Relaxed structures: I41/a CaMoO4(101) on I4/mmm Ca4Sb2O(001)

2 cells of CaMoO4(101) on 3 of Ca4Sb2O(001), with [11-1] along [1-10]; the film is strained by +4.9% and −3.5% in the plane and −0.4% along its normal. The learned potential PET-MAD placed the film on the substrate, for up to three pairs of terminations. DFT then relaxed up to 6 Å on each side of the interface, with the rest of the substrate held and the rest of the film rigid, and the same atoms of each slab alone.

The interface (52 Ca, 16 Mo, 73 O and 18 Sb atoms), relaxed in r2SCAN+rVV10:
159
Lattice="4.679 4.679 0 -9.358 4.679 0 0 0 56" pbc="T T F"
Ca 0 0 7.265
Ca -4.679 4.679 7.265
Ca 0 4.679 7.265
Sb -2.343 2.341 7.501
Sb 2.336 2.341 7.501
Sb -2.343 7.02 7.501
O -4.679 4.677 9.734
O 0 4.677 9.734
O -4.679 9.356 9.734
Ca -4.678 2.338 9.792
Ca 0.001 2.338 9.792
Ca -7.02 4.676 9.79
Ca -2.341 4.676 9.79
Ca 2.338 4.676 9.79
Ca -4.678 7.017 9.792
Sb -2.34 2.34 12.058
Sb 2.34 2.339 12.058
Sb -2.34 7.018 12.058
Ca 0 0 12.48
Ca -4.679 4.679 12.48
Ca 0 4.679 12.48
Ca -2.34 2.34 15.235
Ca 2.34 2.339 15.235
Ca -2.34 7.018 15.235
Sb 0 0 15.657
Sb -4.679 4.679 15.657
Sb 0 4.679 15.657
Ca -4.679 2.34 17.921
O -2.34 2.34 17.921
Ca 0 2.339 17.921
O 2.34 2.339 17.921
Ca -7.019 4.679 17.921
Ca -2.34 4.679 17.921
Ca 2.339 4.679 17.921
Ca -4.679 7.018 17.921
O -2.34 7.018 17.921
Sb 0 0 20.185
Sb -4.679 4.679 20.185
Sb 0 4.679 20.185
Ca -2.34 2.34 20.607
Ca 2.34 2.339 20.607
Ca -2.34 7.018 20.607
Ca 0 0 23.361
Ca -4.679 4.679 23.361
Ca 0 4.679 23.361
Sb -2.34 2.34 23.783
Sb 2.34 2.339 23.783
Sb -2.34 7.018 23.783
O -4.664 4.674 25.77
O -0.028 4.67 25.761
Ca -0.008 2.384 25.99
Ca -2.361 4.642 26.047
Ca -6.937 4.69 25.993
Ca 2.297 4.69 26.044
Ca -4.659 7.002 26.007
O -9.302 4.702 26.083
Ca -0.003 6.988 26.077
Sb 2.383 2.456 28.322
Sb -2.334 6.995 28.302
Sb -2.432 2.164 28.395
Ca -9.18 4.791 28.472
Ca -0.39 4.251 29.352
Ca -4.714 4.991 29.395
O 0.199 0.64 30.784
O -4.639 3.295 30.998
Ca 2.718 4.413 31.081
Ca -2.024 6.836 31.302
O -2.127 4.471 31.365
O 0.479 4.091 31.557
O -6.875 6.745 31.594
O -4.272 6.242 31.658
Mo -3.271 3.325 32.121
Mo -8.044 5.583 32.154
O -2.552 1.701 32.346
O -7.179 4.041 32.452
O -5.342 8.589 32.988
O -0.649 6.26 33.065
Mo -0.079 4.586 33.191
Mo -4.823 6.893 33.223
O 0.572 1.656 33.597
O -3.964 3.973 33.629
O -1.368 3.624 33.942
O -6.045 5.946 34.094
O 1.302 4.449 34.294
O -3.391 6.816 34.275
Ca -1.473 1.139 34.497
Ca -6.114 3.486 34.523
Ca 1.819 2.383 35.622
Ca -2.847 4.734 35.624
O -0.888 6.014 35.698
O -5.563 8.361 35.691
O -2.98 2.29 36.083
O -7.659 4.63 36.083
O -0.338 1.898 36.44
O -5.017 4.238 36.44
Mo 0.466 5.942 36.834
Mo -4.213 8.281 36.834
O 1.131 4.304 37.128
O -3.548 6.643 37.128
O -1.588 4.238 37.67
O -6.267 6.578 37.67
Mo -0.924 2.599 37.965
Mo -5.603 4.938 37.965
O -0.117 6.642 38.361
O -4.796 8.982 38.361
O -2.154 1.567 38.718
O -6.833 3.907 38.718
O 0.418 2.521 39.123
O -4.261 4.861 39.123
Ca 2.392 3.796 39.171
Ca -2.287 6.135 39.171
Ca -3.669 2.696 40.34
Ca -8.348 5.035 40.34
O -1.693 3.97 40.386
O -6.372 6.31 40.386
O 0.879 4.92 40.795
O -3.8 7.26 40.795
O 3.521 4.529 41.152
O -1.158 6.868 41.152
Mo -0.353 3.893 41.547
Mo -5.032 6.233 41.547
O 0.311 2.255 41.84
O -4.367 4.595 41.84
O -2.408 2.189 42.383
O -7.087 4.529 42.383
Mo 2.936 5.229 42.678
Mo -1.743 7.569 42.678
O -0.937 4.593 43.074
O -5.616 6.933 43.074
O 1.706 4.198 43.431
O -2.973 6.537 43.431
O -0.386 0.484 43.808
O -5.065 2.823 43.808
Ca 1.586 1.769 43.916
Ca -3.093 4.109 43.916
Ca 0.181 5.305 45.043
Ca -4.498 7.644 45.043
O -2.573 1.98 45.139
O -7.252 4.319 45.139
O 0.103 2.888 45.483
O -4.575 5.228 45.483
O -1.908 4.853 46.004
O -6.587 7.193 46.004
Mo -1.163 1.887 46.218
Mo -5.842 4.226 46.218
O 4.15 4.908 46.445
O -0.529 7.248 46.445
O 1.264 4.79 47.223
O -3.416 7.129 47.223
Mo 2.112 3.224 47.511
Mo -2.567 5.563 47.511
O -1.712 2.441 47.782
O -6.391 4.78 47.782
O 0.995 2.075 48.229
O -3.683 4.414 48.229
Ca -3.947 2.119 48.253
Ca -8.625 4.458 48.253
O 3.356 3.515 48.716
O -1.323 5.855 48.716

The strained slab of I41/a CaMoO4(101) alone (16 Ca, 16 Mo and 64 O atoms), relaxed in r2SCAN+rVV10:
96
Lattice="4.679 4.679 0 -9.358 4.679 0 0 0 32" pbc="T T F"
O 0.082 0.654 7.052
O -4.597 2.994 7.052
Ca 2.706 4.372 7.491
Ca -1.973 6.712 7.491
O -2.231 4.415 7.555
O -6.91 6.754 7.555
O 0.475 4.046 7.981
O -4.204 6.386 7.981
Mo -3.355 3.268 8.265
Mo -8.034 5.608 8.265
O -2.516 1.695 8.543
O -7.195 4.034 8.543
O -0.712 6.271 9.303
O -5.391 8.61 9.303
Mo -0.077 4.612 9.538
Mo -4.756 6.951 9.538
O 0.667 1.636 9.773
O -4.013 3.976 9.773
O -1.345 3.607 10.268
O -6.024 5.947 10.268
O 1.329 4.519 10.625
O -3.35 6.859 10.625
Ca -1.425 1.187 10.716
Ca -6.104 3.527 10.716
Ca 1.852 2.386 11.844
Ca -2.827 4.726 11.844
O -0.851 6.004 11.942
O -5.53 8.343 11.942
O -2.945 2.289 12.327
O -7.623 4.628 12.327
O -0.303 1.897 12.684
O -4.982 4.237 12.684
Mo 0.502 5.941 13.078
Mo -4.177 8.28 13.078
O 1.167 4.303 13.372
O -3.512 6.642 13.372
O -1.553 4.237 13.915
O -6.232 6.577 13.915
Mo -0.888 2.598 14.209
Mo -5.567 4.937 14.209
O -0.082 6.641 14.605
O -4.761 8.98 14.605
O -2.118 1.566 14.962
O -6.797 3.906 14.962
O 0.453 2.52 15.367
Ca 2.428 3.794 15.415
O -4.226 4.86 15.367
Ca -2.251 6.134 15.415
Ca -3.633 2.695 16.584
O -1.658 3.969 16.631
Ca -8.312 5.034 16.584
O -6.337 6.308 16.631
O 0.915 4.919 17.04
O -3.764 7.259 17.04
O 3.557 4.527 17.397
O -1.122 6.867 17.397
Mo -0.318 3.892 17.791
Mo -4.997 6.231 17.791
O 0.347 2.254 18.085
O -4.332 4.593 18.085
O -2.372 2.188 18.627
O -7.051 4.528 18.627
Mo 2.971 5.228 18.922
Mo -1.708 7.567 18.922
O -0.901 4.592 19.318
O -5.58 6.932 19.318
O 1.742 4.196 19.675
O -2.937 6.536 19.675
O -0.351 0.482 20.052
O -5.03 2.822 20.052
Ca 1.621 1.768 20.16
Ca -3.058 4.107 20.16
Ca 0.217 5.304 21.287
Ca -4.462 7.643 21.287
O -2.538 1.978 21.383
O -7.217 4.318 21.383
O 0.139 2.887 21.728
O -4.54 5.227 21.728
O -1.873 4.852 22.248
O -6.552 7.192 22.248
Mo -1.127 1.886 22.462
Mo -5.807 4.225 22.462
O 4.185 4.907 22.689
O -0.494 7.247 22.689
O 1.299 4.789 23.468
O -3.38 7.128 23.468
Mo 2.147 3.223 23.756
Mo -2.532 5.562 23.756
O -1.676 2.439 24.026
O -6.355 4.779 24.026
Ca -3.911 2.118 24.497
O 1.031 2.074 24.473
O -3.648 4.413 24.473
Ca -8.59 4.457 24.497
O 3.392 3.514 24.96
O -1.287 5.854 24.96
